Relaxed structures: amorphous In45Sn34Ga21 oxide

A learned potential made each cell by melting and quenching, and DFT then relaxed it at 0 K.

A cell of the glass, with its volume free (Ga8In16O62Sn13), relaxed in r2SCAN+rVV10:
99
Lattice="10.9277 0 0 0 10.9277 0 0 0 10.9277" pbc="T T T"
Ga 2.568 4.91 0.104
In 2.857 0.021 0.213
O 7.617 2.311 0.187
Sn 9.999 6.082 0.31
O 1.742 9.036 0.358
O 5.928 0.449 0.627
Ga 10.743 9.585 0.605
O 1.017 5.849 0.796
O 3.73 1.853 0.938
O 9.962 0.369 1.049
Ga 8.111 0.639 0.977
In 7.714 8.05 1.113
O 9.853 8.004 1.061
O 5.776 8.917 1.221
O 1.138 2.145 1.668
O 5.601 5.843 1.658
O 2.832 4.424 1.926
O 3.428 10.254 2.116
O 9.813 5.451 2.315
O 2.889 6.994 2.322
O 0.518 9.748 2.446
Sn 2.178 8.76 2.533
Sn 5.452 10.558 2.479
O 7.414 0.25 2.738
Sn 2.946 2.432 2.673
In 1.102 5.558 2.866
In 0.101 0.772 2.988
Sn 4.195 5.668 3.095
O 7.662 7.627 3.097
O 9.381 2.155 3.207
O 4.621 1.236 3.566
O 4.017 3.778 3.916
Sn 9.197 6.613 3.865
O 1.987 1.202 4.032
O 0.229 7.144 4.057
O 5.104 9.514 4.145
O 0.85 3.935 4.28
Ga 9.992 3.477 4.359
Sn 8.247 0.957 4.484
O 5.303 6.473 4.522
O 2.387 8.938 4.606
O 9.823 10.676 4.609
O 2.576 5.941 4.713
O 8.802 4.839 4.78
In 6.52 8.228 4.894
In 3.408 10.743 4.86
In 4.871 2.568 5.319
O 6.88 2.066 5.469
O 8.536 7.644 5.463
O 7.372 10.321 5.7
O 9.404 2.377 5.804
Sn 1.45 7.561 5.754
Sn 1.996 4.433 6.042
Sn 9.152 9.395 6.152
Ga 5.042 5.986 6.286
O 5.781 4.252 6.428
O 4.538 0.584 6.459
In 7.89 3.934 6.517
O 0.067 8.814 6.473
O 3.233 2.929 6.678
O 0.814 5.966 6.709
O 6.199 7.292 6.862
O 1.467 0.326 7.086
O 0.57 3.494 7.184
O 3.5 5.558 7.223
In 6.543 0.937 7.32
In 10.696 1.612 7.306
O 9.478 10.849 7.514
O 8.75 5.382 7.788
O 2.16 8.457 7.817
Ga 0.773 9.744 7.945
In 3.221 0.988 8.1
O 7.64 2.638 8.147
O 8.562 8.463 8.062
In 4.47 4.041 8.313
In 10.813 5.05 8.391
Sn 7.485 6.834 8.447
O 4.986 2.037 8.763
O 6.996 10.614 8.803
O 6.143 5.341 8.957
Ga 8.849 9.991 9.113
O 10.064 1.801 9.331
O 10.905 6.782 9.501
O 10.699 9.716 9.577
O 4.064 10.289 9.568
O 1.856 1.039 9.699
Ga 8.621 2.913 9.675
O 1.726 4.04 9.656
In 1.868 7.635 9.702
O 6.043 7.833 9.717
Sn 5.866 9.775 10.225
O 9.854 4.223 10.287
O 3.413 6.491 10.384
O 4.461 4.187 10.509
In 0.63 2.493 10.596
O 8.039 6.482 10.627
Sn 5.372 6.102 10.651
In 5.472 2.365 10.826
O 8.04 9.873 10.882

A cell of the glass, with its volume free (Ga8In18O65Sn13), relaxed in r2SCAN+rVV10:
104
Lattice="11.0018 0 0 0 11.0018 0 0 0 11.0018" pbc="T T T"
In 2.532 8.393 0.134
O 0.33 8.466 0.065
In 6.282 9.637 0.204
In 10.558 4.537 0.324
Sn 0.967 1.018 0.521
Ga 5.606 1.82 0.61
O 7.134 2.91 0.616
O 7.832 0.105 0.73
O 4.616 8.181 0.706
O 2.311 10.455 0.845
O 3.913 2.641 0.93
O 10.356 2.477 1.044
O 5.182 0.109 1.23
O 3.659 5.375 1.215
In 8.284 7.055 1.161
O 6.413 5.998 1.803
O 10.71 10.934 1.865
O 8.919 4.99 1.98
O 0.688 5.059 2.027
O 7.249 8.815 2.036
O 1.579 2.187 2.133
O 1.97 7.764 2.061
Sn 0.242 8.918 2.089
Ga 3.675 10.577 2.13
Sn 7.095 4.084 2.255
O 5.641 2.584 2.649
O 9.842 7.499 2.559
Sn 8.057 10.67 2.703
In 5.482 7.751 2.833
In 2.457 5.834 2.922
Sn 10.574 2.016 3.035
Sn 3.562 2.523 2.974
O 8.563 1.609 3.105
O 4.176 9.286 3.264
Sn 10.347 5.621 3.416
O 3.252 0.662 3.563
O 0.993 9.436 3.831
O 2.819 4 4.08
O 3.955 6.803 4.089
O 9.221 9.817 4.069
O 6.553 10.873 4.119
O 10.412 3.721 4.239
O 7.144 4.079 4.22
In 6.63 1.952 4.536
O 0.929 6.384 4.476
In 2.686 8.536 4.521
O 0.355 1.31 4.714
O 6.547 7.89 4.684
O 4.59 2.285 4.987
O 9.24 6.076 5.066
In 8.62 8.085 5.151
In 10.933 10.377 5.389
In 3.666 0.429 5.68
Ga 6.213 9.875 5.684
In 8.566 4.208 5.773
O 8.057 2.128 5.932
In 0.662 2.927 6.035
Sn 3.604 3.661 6.047
In 5.023 7.132 5.969
O 4.46 9.185 6.037
O 10.435 8.445 6.13
O 2.038 10.151 6.08
Ga 0.514 6.968 6.196
O 4.905 5.134 6.3
O 2.391 7.473 6.544
O 5.661 0.451 6.705
O 2.482 1.938 6.685
O 7.577 9.152 6.723
O 1.947 4.559 6.754
O 10.235 0.392 7.157
O 10.052 3.378 7.164
Ga 9.052 1.82 7.398
O 7.51 4.396 7.58
O 4.558 3.112 7.799
Sn 2.508 9.129 7.786
O 0.279 6.417 7.982
O 5.773 6.959 7.957
Sn 5.65 4.788 8.182
O 8.705 6.777 8.263
In 2.209 5.823 8.44
Ga 6.296 0.554 8.46
Sn 7.316 8.232 8.529
O 0.623 9.185 8.539
Ga 10.313 10.497 8.749
O 8.032 1.187 8.794
In 3.402 1.611 8.757
O 3.303 10.6 8.761
Ga 8.391 5.105 9.141
O 6.223 9.83 9.132
O 2.9 7.704 9.224
Sn 10.388 7.653 9.334
O 9.071 9.204 9.271
O 3.962 5.074 9.513
O 5.324 1.482 9.76
O 9.322 3.701 9.873
O 6.618 5.063 9.934
O 10.611 0.721 10.067
O 2.001 2.294 10.169
O 1.325 5.05 10.25
O 7.026 7.699 10.537
O 9.566 6.308 10.638
In 8.762 1.788 10.735
In 5.263 6.332 10.927
Sn 2.852 4.032 10.969

A cell of the glass, with its volume free (Ga8In18O65Sn13), relaxed in r2SCAN+rVV10:
104
Lattice="10.8988 0 0 0 10.8988 0 0 0 10.8988" pbc="T T T"
O 1.87 0.291 0.065
Sn 0.278 4.846 0.099
O 4.042 5.658 0.129
In 10.82 1.084 0.231
O 10.467 6.749 0.411
O 2.059 8.065 0.748
O 4.87 0.968 0.934
O 8.52 8.424 0.955
O 10.629 9.933 1.066
Ga 3.551 4.077 1.311
O 8.899 1.148 1.39
In 6.719 1.821 1.359
O 5.504 4.117 1.436
O 7.358 6.071 1.416
O 1.741 4.732 1.58
In 6.463 8.106 1.612
O 9.875 4.562 1.653
In 1.764 9.856 1.731
O 4.46 8.805 1.759
O 6.902 10.221 1.936
O 0.369 2.212 2.069
Sn 9.268 6.567 2.051
Sn 8.891 10.069 2.157
O 7.734 3.287 2.347
In 1.849 6.706 2.257
Ga 9.515 2.812 2.475
Sn 4.926 10.626 2.542
Sn 6.67 4.904 2.934
O 3.009 0.14 2.976
O 3.399 3.094 2.97
O 0.004 6.757 3.291
Ga 1.614 2.772 3.353
O 8.651 8.171 3.426
O 5.977 1.214 3.544
O 6.166 6.952 3.57
O 1.583 8.971 3.678
O 3.13 6.319 3.766
O 9.901 10.41 3.82
O 8.477 5.524 3.918
O 5.292 9.642 4.256
O 9.37 2.467 4.355
O 1.262 4.171 4.547
In 4.327 7.852 4.531
O 1.232 1.334 4.593
In 4.708 2.542 4.591
O 6.181 4.051 4.617
In 10.654 8.511 4.67
In 10.534 5.393 4.948
Sn 2.381 10.508 4.894
Sn 7.652 7.188 5.039
Sn 10.282 0.876 5.246
In 6.522 10.862 5.452
O 3.701 0.952 5.645
Sn 2.822 5.272 5.581
In 7.854 3.339 5.655
O 4.677 6.189 5.693
O 9.531 7.166 5.894
O 3.227 9.047 6.02
O 0.535 10.049 5.998
O 3.593 3.491 6.066
O 1.183 6.36 6.101
O 7.191 8.845 6.083
O 8.588 0.309 6.226
O 6.406 2 6.302
O 9.55 4.277 6.426
O 7.141 6.032 6.714
Ga 2.98 1.945 7.108
O 10.723 1.461 7.173
O 5.505 10.522 7.334
Ga 5.233 6.145 7.436
O 3.242 5.708 7.659
Ga 3.869 9.569 7.794
Sn 10.679 3.346 7.898
In 8.848 6.277 7.938
O 2.57 0.26 8.004
Ga 9.109 0.648 8.038
O 1.762 3.141 7.998
O 5.153 7.947 8.04
Sn 6.801 9.077 8.099
In 0.943 9.909 8.129
O 8.613 2.536 8.192
In 1.446 6.703 8.211
In 6.246 1.516 8.353
O 10.81 8.103 8.473
O 4.27 2.117 8.601
O 10.443 5.198 8.696
O 2.557 8.48 8.747
O 5.456 4.841 8.784
O 8.211 7.988 8.933
O 7.584 10.81 8.868
In 3.369 4.242 9.168
O 10.277 10.761 9.342
O 4.413 10.097 9.718
O 7.951 5.137 9.835
Ga 8.369 3.371 9.851
O 1.743 5.435 9.852
Sn 3.586 0.984 10.23
O 10.315 3.018 10.173
In 9.849 8.58 10.247
O 6.864 2.416 10.253
In 3.843 8.106 10.521
Sn 6.063 5.498 10.615
O 5.882 7.526 10.58
O 3.098 2.906 10.801

A cell of the glass, with its volume free (Ga8In16O62Sn13), relaxed in r2SCAN+rVV10:
99
Lattice="10.8434 0 0 0 10.8434 0 0 0 10.8434" pbc="T T T"
O 2.539 3.863 0.028
O 2.029 9.402 0.108
O 7.684 10.076 0.225
Sn 4.301 2.869 0.264
In 8.389 8.119 0.31
O 3.145 6.783 0.446
In 9.707 10.842 0.415
O 7.802 4.355 0.688
Ga 6.046 10.765 0.686
O 0.378 1.622 0.766
O 0.549 6.306 0.924
In 4.956 7.734 1.018
O 10.311 8.949 0.955
In 8.921 2.724 1.525
O 3.181 1.636 1.569
In 1.486 3.045 1.784
Ga 2.114 6.363 1.941
O 8.482 6.71 1.867
O 5.091 3.287 2.106
Ga 10.105 5.761 2.131
In 1.896 9.497 2.094
O 10.461 3.95 2.156
O 9.101 0.79 2.296
In 6.584 4.795 2.308
O 3.96 9.014 2.368
O 5.643 0.306 2.495
O 4.989 6.203 2.589
O 2.166 4.778 2.905
O 6.702 8.463 2.99
O 1.71 7.699 3.133
Sn 4.366 1.778 3.235
O 7.737 3.243 3.159
O 0.932 10.837 3.265
Sn 8.348 7.603 3.773
Sn 5.226 9.52 3.803
Ga 9.792 0.175 3.857
O 10.028 6.352 3.925
O 7.146 5.836 4.149
O 9.667 9.136 4.062
O 2.544 2.395 4.15
O 3.722 0.044 4.606
Ga 7.342 2.296 4.621
Sn 5.236 6.325 4.634
O 5.574 1.802 4.825
Sn 2.44 4.404 4.827
In 0.44 7.834 4.806
Sn 1.728 0.552 5.001
O 8.275 0.737 4.971
O 4.406 4.496 4.952
O 10.728 1.39 5.128
O 4.358 8.034 5.088
O 6.227 9.994 5.532
O 2.026 6.212 5.8
O 8.179 7.481 5.813
O 1.506 9.416 5.777
O 7.28 3.484 6.031
In 8.069 5.376 6.174
Sn 4.886 0.395 6.381
O 1.474 3.702 6.412
O 5.793 6.017 6.592
Sn 7.952 10.635 6.713
In 10.28 2.562 6.847
O 9.922 4.602 6.832
O 10.757 7.204 6.804
In 2.955 8.06 6.823
O 4.107 2.135 6.862
In 5.363 3.889 6.902
O 9.764 9.72 6.943
O 1.694 0.824 7.032
Ga 0.703 5.552 7.211
O 4.152 9.772 7.538
Sn 9.079 7.871 7.632
Ga 0.617 10.138 7.641
O 6.383 0.739 7.708
O 8.807 1.395 7.726
Sn 2.483 2.587 7.885
O 7.434 9.066 7.97
O 3.604 4.234 8.16
O 7.806 6.266 8.202
In 5.983 7.61 8.18
O 1.726 8.847 8.417
O 4.016 7.143 8.549
O 6.651 3.594 8.608
O 0.636 2.801 8.664
O 1.399 6.004 8.907
Sn 7.345 1.838 9.109
O 0.056 10.823 9.329
O 9.654 7.759 9.512
In 3.325 10.028 9.486
O 2.874 1.365 9.557
Sn 3.216 5.527 9.668
Ga 0.946 1.465 9.915
In 7.02 5.195 9.874
In 0.751 7.871 10.231
O 5.774 1.548 10.541
O 8.716 1.795 10.494
O 4.99 4.727 10.488
O 6.514 7.2 10.465
O 4.978 9.538 10.644

A cell of the glass, with its volume free (Ga8In18O65Sn13), relaxed in r2SCAN+rVV10:
104
Lattice="10.9303 0 0 0 10.9303 0 0 0 10.9303" pbc="T T T"
O 7.813 8.924 0.082
O 2.78 8.112 0.157
In 4.336 2.981 0.288
O 0.894 5.958 0.324
O 10.427 8.749 0.356
Sn 3.538 9.951 0.423
O 7.459 1.12 0.458
O 8.475 6.272 0.454
O 10.392 0.785 0.705
Sn 6.476 10.248 0.684
O 9.146 3.296 0.775
Sn 7.638 4.583 1.051
O 4.538 0.782 1.182
O 0.76 3.43 1.223
In 3.05 6.317 1.18
Ga 8.951 7.957 1.395
O 5.026 9.023 1.548
O 2.114 0.016 1.605
O 6.207 3.29 1.682
O 4.98 5.996 1.917
Sn 0.243 10.042 1.967
Sn 0.136 5.196 2.071
Sn 10.371 2.196 2.227
O 3.56 3.178 2.218
Ga 7.005 1.693 2.353
O 1.267 8.459 2.481
O 7.429 7.729 2.58
O 9.389 9.424 2.639
O 6.853 10.77 2.602
O 9.927 6.661 2.716
Sn 3.376 1.228 2.888
O 1.943 5.564 2.874
O 8.03 4.758 3.032
Sn 5.437 7.681 3.046
O 8.587 2.061 3.215
In 5.202 4.33 3.259
O 0.091 0.674 3.396
O 10.689 3.758 3.626
Ga 8.187 6.463 3.721
O 5.489 1.81 3.816
O 3.656 7.577 3.948
In 1.532 7.385 4.136
O 3.938 10.655 4.12
Ga 5.795 10.782 4.172
O 2.198 2.064 4.315
O 6.203 6.16 4.284
In 8.388 9.426 4.433
In 2.053 4.111 4.593
O 6.004 8.941 4.582
In 8.721 3.543 4.74
O 4.186 4.28 5.081
O 7.366 0.191 5.186
O 8.705 7.476 5.155
In 0.509 1.224 5.402
O 6.77 3.863 5.397
O 1.332 5.809 5.461
In 3.876 8.941 5.54
O 1.786 8.968 5.526
In 5.332 2.447 5.874
O 9.807 10.257 5.973
Sn 5.743 5.565 6.15
O 9.417 2.045 6.27
O 9.339 4.881 6.356
O 0.953 3.032 6.563
O 4.552 7.105 6.785
Ga 9.041 6.743 6.886
O 10.822 7.417 6.872
Sn 0.441 9.33 6.907
Sn 8.177 0.436 7.001
O 3.748 1.787 6.977
O 1.188 0.287 7.115
O 4.723 9.979 7.107
Ga 1.22 6.034 7.315
O 7.164 6.531 7.278
O 6.553 1.605 7.457
Ga 2.57 3.015 7.601
Sn 10.087 3.495 7.636
O 2.72 4.814 7.603
O 7.69 9.497 7.711
O 5.389 4.383 7.764
In 5.893 8.483 7.894
In 4.519 0.549 8.547
O 2.112 7.17 8.523
O 0.167 4.976 8.554
Ga 6.494 3.228 8.73
O 8.381 3.168 8.831
In 3.959 6.011 8.771
O 9.129 7.226 8.801
O 9.061 0.396 8.886
O 0.239 9.518 8.916
In 1.057 0.689 9.196
O 10.761 2.399 9.335
O 2.405 2.474 9.397
In 9.077 9.245 9.39
In 7.387 6.38 9.531
O 5.488 7.224 9.51
O 2.797 10.672 9.64
O 5.291 2.173 9.655
O 5.299 10.084 10.009
In 0.937 7.787 10.103
In 1.265 4.095 10.167
O 6.621 4.552 10.241
Sn 9.029 1.81 10.303
O 3.36 4.849 10.573

A cell of the glass, with its volume free (Ga8In16O62Sn13), relaxed in r2SCAN+rVV10:
99
Lattice="10.7745 0 0 0 10.7745 0 0 0 10.7745" pbc="T T T"
In 9.94 9.501 0.286
In 6.596 5.808 0.435
In 8.045 1.804 0.469
Sn 0.996 1.592 0.876
In 3.325 4.172 0.853
O 10.568 5.24 1.079
Sn 5.232 8.853 1.14
O 7.496 3.986 1.21
O 2.464 0.143 1.325
O 2.568 6.027 1.368
O 4.612 2.636 1.539
O 6.734 7.623 1.515
Sn 0.754 6.933 1.572
O 10.373 0.379 1.744
O 9.775 7.997 1.74
Ga 9.11 4.551 2.055
O 5.083 5.155 2.174
O 5.056 10.528 2.23
O 7.31 1.738 2.376
O 1.994 2.639 2.375
Sn 3.634 1.24 2.597
O 9.98 3.111 2.712
Ga 8.207 7.901 2.728
O 4.073 8.173 2.7
O 8.075 9.852 2.652
Sn 6.086 3.398 2.777
O 8.235 5.927 2.875
Ga 3.767 6.279 2.993
O 1.443 7.986 3.145
Sn 6.597 0.194 3.487
Sn 9.783 0.19 3.578
Ga 2.814 9.206 3.621
In 0.744 3.871 3.812
O 2.393 5.219 3.822
O 2.607 0.251 4.01
O 5.218 1.7 3.974
O 10.448 6.073 4.263
O 6.948 4.166 4.401
O 10.238 9.274 4.464
O 7.879 7.78 4.608
O 8.204 0.659 4.744
O 4.424 6.522 4.776
O 10.706 1.422 4.921
Sn 8.475 5.705 4.91
O 5.836 9.935 5.047
Sn 0.688 7.623 5.085
O 4.272 3.591 5.397
O 9.453 3.875 5.352
O 2.42 8.68 5.363
In 5.868 7.867 5.611
Sn 3.114 5.197 5.746
In 1.831 1.367 5.811
O 1.584 3.521 5.75
Sn 8.869 2.085 6.127
In 8.929 9.275 6.137
Sn 5.938 4.123 6.242
O 6.788 5.975 6.187
In 5.38 0.806 6.376
O 6.856 2.302 6.412
O 1.485 6.21 6.372
O 3.398 0.274 6.685
O 10.704 8.405 6.788
In 0.1 4.579 6.922
O 9.273 6.017 6.911
Ga 3.124 9.229 6.976
O 9.195 0.346 7.163
O 7.508 8.256 7.247
O 4.678 8.322 7.257
O 4.163 5.361 7.473
O 1.333 1.602 7.847
O 9.669 3.014 7.9
O 6.75 4.386 8.106
Sn 7.69 6.287 8.124
O 6.238 10.771 8.061
O 4.427 2.489 8.175
O 2.264 8.505 8.444
In 0.348 7.524 8.602
In 10.238 1.131 8.787
O 0.624 5.453 8.82
In 4.291 6.949 8.82
Ga 2.819 1.879 8.867
In 7.435 9.348 9.049
Ga 5.518 3.572 9.192
O 6.355 7.152 9.414
O 9.297 8.365 9.378
O 3.635 0.377 9.611
Ga 5.444 0.63 9.578
In 10.072 4.405 9.924
O 8.372 5.553 9.903
O 8.684 0.182 10.074
O 6.33 2.17 10.112
O 0.701 0.108 10.153
O 4.804 4.933 10.233
In 2.44 9.591 10.306
O 2.157 2.821 10.398
O 3.964 8.134 10.583
O 6.205 10.026 10.631
O 10.067 2.48 10.686
O 0.933 8.132 10.746
